Relaxed structures: SnS2

Biaxial strain was applied to SnS2 in the (0001) plane. Positive strain is tensile. The atoms and the rest of the lattice relaxed, so that the only stress is the imposed one.

SnS2 (R-3m), relaxed in rev-vdW-DF2 (CP2K):
{"group": "R-3m", "cell": {"a": 3.74, "c": 51.799}, "sites": [["S", "6c", 0, 0, 0.1403], ["S", "6c", 0, 0, 0.2507], ["S", "6c", 0, 0, 0.3622], ["Sn", "3a", 0, 0, 0], ["Sn", "6c", 0, 0, 0.4449]]}

SnS2 (R-3m), -1.6% biaxial strain in the (0001) plane, relaxed in r2SCAN+D3(BJ) (our DFT code):
{"group": "R-3m", "cell": {"a": 3.601, "c": 54.212}, "sites": [["S", "6c", 0, 0, 0.1385], ["S", "6c", 0, 0, 0.2495], ["S", "6c", 0, 0, 0.3607], ["Sn", "3a", 0, 0, 0], ["Sn", "6c", 0, 0, 0.4445]]}

SnS2 (R-3m), -1.6% biaxial strain in the (0001) plane, relaxed in rVV10 (our DFT code):
{"group": "R-3m", "cell": {"a": 3.681, "c": 53.391}, "sites": [["S", "6c", 0, 0, 0.1396], ["S", "6c", 0, 0, 0.2503], ["S", "6c", 0, 0, 0.3616], ["Sn", "3a", 0, 0, 0], ["Sn", "6c", 0, 0, 0.4446]]}

SnS2 (R-3m), -1.6% biaxial strain in the (0001) plane, relaxed in HSE06+D3(BJ) (our DFT code):
{"group": "R-3m", "cell": {"a": 3.566, "c": 52.311}, "sites": [["S", "6c", 0, 0, 0.1394], ["S", "6c", 0, 0, 0.2503], ["S", "6c", 0, 0, 0.3615], ["Sn", "3a", 0, 0, 0], ["Sn", "6c", 0, 0, 0.4446]]}

SnS2 (R-3m), -1.6% biaxial strain in the (0001) plane, relaxed in rev-vdW-DF2 (CP2K):
{"group": "R-3m", "cell": {"a": 3.68, "c": 52.602}, "sites": [["S", "6c", 0, 0, 0.1401], ["S", "6c", 0, 0, 0.2507], ["S", "6c", 0, 0, 0.3621], ["Sn", "3a", 0, 0, 0], ["Sn", "6c", 0, 0, 0.4447]]}

SnS2 (R-3m), -0.8% biaxial strain in the (0001) plane, relaxed in r2SCAN+D3(BJ) (our DFT code):
{"group": "R-3m", "cell": {"a": 3.63, "c": 53.91}, "sites": [["S", "6c", 0, 0, 0.1385], ["S", "6c", 0, 0, 0.2495], ["S", "6c", 0, 0, 0.3606], ["Sn", "3a", 0, 0, 0], ["Sn", "6c", 0, 0, 0.4445]]}

SnS2 (R-3m), -0.8% biaxial strain in the (0001) plane, relaxed in rVV10 (our DFT code):
{"group": "R-3m", "cell": {"a": 3.711, "c": 53.014}, "sites": [["S", "6c", 0, 0, 0.1396], ["S", "6c", 0, 0, 0.2503], ["S", "6c", 0, 0, 0.3616], ["Sn", "3a", 0, 0, 0], ["Sn", "6c", 0, 0, 0.4447]]}

SnS2 (R-3m), -0.8% biaxial strain in the (0001) plane, relaxed in HSE06+D3(BJ) (our DFT code):
{"group": "R-3m", "cell": {"a": 3.595, "c": 52.02}, "sites": [["S", "6c", 0, 0, 0.1393], ["S", "6c", 0, 0, 0.2502], ["S", "6c", 0, 0, 0.3614], ["Sn", "3a", 0, 0, 0], ["Sn", "6c", 0, 0, 0.4446]]}

SnS2 (R-3m), -0.8% biaxial strain in the (0001) plane, relaxed in rev-vdW-DF2 (CP2K):
{"group": "R-3m", "cell": {"a": 3.71, "c": 52.21}, "sites": [["S", "6c", 0, 0, 0.1402], ["S", "6c", 0, 0, 0.2507], ["S", "6c", 0, 0, 0.3621], ["Sn", "3a", 0, 0, 0], ["Sn", "6c", 0, 0, 0.4448]]}

SnS2 (R-3m), +0.8% biaxial strain in the (0001) plane, relaxed in r2SCAN+D3(BJ) (our DFT code):
{"group": "R-3m", "cell": {"a": 3.689, "c": 53.276}, "sites": [["S", "6c", 0, 0, 0.1385], ["S", "6c", 0, 0, 0.2494], ["S", "6c", 0, 0, 0.3606], ["Sn", "3a", 0, 0, 0], ["Sn", "6c", 0, 0, 0.4446]]}

SnS2 (R-3m), +0.8% biaxial strain in the (0001) plane, relaxed in rVV10 (our DFT code):
{"group": "R-3m", "cell": {"a": 3.771, "c": 52.214}, "sites": [["S", "6c", 0, 0, 0.1398], ["S", "6c", 0, 0, 0.2502], ["S", "6c", 0, 0, 0.3617], ["Sn", "3a", 0, 0, 0], ["Sn", "6c", 0, 0, 0.4448]]}

SnS2 (R-3m), +0.8% biaxial strain in the (0001) plane, relaxed in HSE06+D3(BJ) (our DFT code):
{"group": "R-3m", "cell": {"a": 3.653, "c": 51.401}, "sites": [["S", "6c", 0, 0, 0.1393], ["S", "6c", 0, 0, 0.2501], ["S", "6c", 0, 0, 0.3614], ["Sn", "3a", 0, 0, 0], ["Sn", "6c", 0, 0, 0.4446]]}

SnS2 (R-3m), +0.8% biaxial strain in the (0001) plane, relaxed in rev-vdW-DF2 (CP2K):
{"group": "R-3m", "cell": {"a": 3.77, "c": 51.37}, "sites": [["S", "6c", 0, 0, 0.1405], ["S", "6c", 0, 0, 0.2506], ["S", "6c", 0, 0, 0.3622], ["Sn", "3a", 0, 0, 0], ["Sn", "6c", 0, 0, 0.445]]}

SnS2 (R-3m), +1.6% biaxial strain in the (0001) plane, relaxed in r2SCAN+D3(BJ) (our DFT code):
{"group": "R-3m", "cell": {"a": 3.718, "c": 52.934}, "sites": [["S", "6c", 0, 0, 0.1385], ["S", "6c", 0, 0, 0.2493], ["S", "6c", 0, 0, 0.3606], ["Sn", "3a", 0, 0, 0], ["Sn", "6c", 0, 0, 0.4446]]}

SnS2 (R-3m), +1.6% biaxial strain in the (0001) plane, relaxed in rVV10 (our DFT code):
{"group": "R-3m", "cell": {"a": 3.801, "c": 51.79}, "sites": [["S", "6c", 0, 0, 0.1399], ["S", "6c", 0, 0, 0.2502], ["S", "6c", 0, 0, 0.3617], ["Sn", "3a", 0, 0, 0], ["Sn", "6c", 0, 0, 0.4449]]}

SnS2 (R-3m), +1.6% biaxial strain in the (0001) plane, relaxed in HSE06+D3(BJ) (our DFT code):
{"group": "R-3m", "cell": {"a": 3.682, "c": 51.071}, "sites": [["S", "6c", 0, 0, 0.1393], ["S", "6c", 0, 0, 0.25], ["S", "6c", 0, 0, 0.3613], ["Sn", "3a", 0, 0, 0], ["Sn", "6c", 0, 0, 0.4446]]}

SnS2 (R-3m), +1.6% biaxial strain in the (0001) plane, relaxed in rev-vdW-DF2 (CP2K):
{"group": "R-3m", "cell": {"a": 3.8, "c": 50.922}, "sites": [["S", "6c", 0, 0, 0.1407], ["S", "6c", 0, 0, 0.2506], ["S", "6c", 0, 0, 0.3623], ["Sn", "3a", 0, 0, 0], ["Sn", "6c", 0, 0, 0.4451]]}

SnS2 (R-3m), +1.6% biaxial strain in the (0001) plane, other dimensions held, relaxed in r2SCAN+D3(BJ) (our DFT code):
{"group": "R-3m", "cell": {"a": 3.718, "c": 53.609}, "sites": [["S", "6c", 0, 0, 0.1381], ["S", "6c", 0, 0, 0.249], ["S", "6c", 0, 0, 0.3603], ["Sn", "3a", 0, 0, 0], ["Sn", "6c", 0, 0, 0.4446]]}

SnS2 (R-3m), +1.6% biaxial strain in the (0001) plane, other dimensions held, relaxed in rVV10 (our DFT code):
{"group": "R-3m", "cell": {"a": 3.801, "c": 52.622}, "sites": [["S", "6c", 0, 0, 0.1395], ["S", "6c", 0, 0, 0.2499], ["S", "6c", 0, 0, 0.3613], ["Sn", "3a", 0, 0, 0], ["Sn", "6c", 0, 0, 0.4448]]}

SnS2 (R-3m), +1.6% biaxial strain in the (0001) plane, other dimensions held, relaxed in HSE06+D3(BJ) (our DFT code):
{"group": "R-3m", "cell": {"a": 3.682, "c": 51.719}, "sites": [["S", "6c", 0, 0, 0.139], ["S", "6c", 0, 0, 0.2497], ["S", "6c", 0, 0, 0.361], ["Sn", "3a", 0, 0, 0], ["Sn", "6c", 0, 0, 0.4446]]}

SnS2 (R-3m), +1.6% biaxial strain in the (0001) plane, other dimensions held, relaxed in rev-vdW-DF2 (CP2K):
{"group": "R-3m", "cell": {"a": 3.8, "c": 51.798}, "sites": [["S", "6c", 0, 0, 0.1402], ["S", "6c", 0, 0, 0.2502], ["S", "6c", 0, 0, 0.3619], ["Sn", "3a", 0, 0, 0], ["Sn", "6c", 0, 0, 0.445]]}
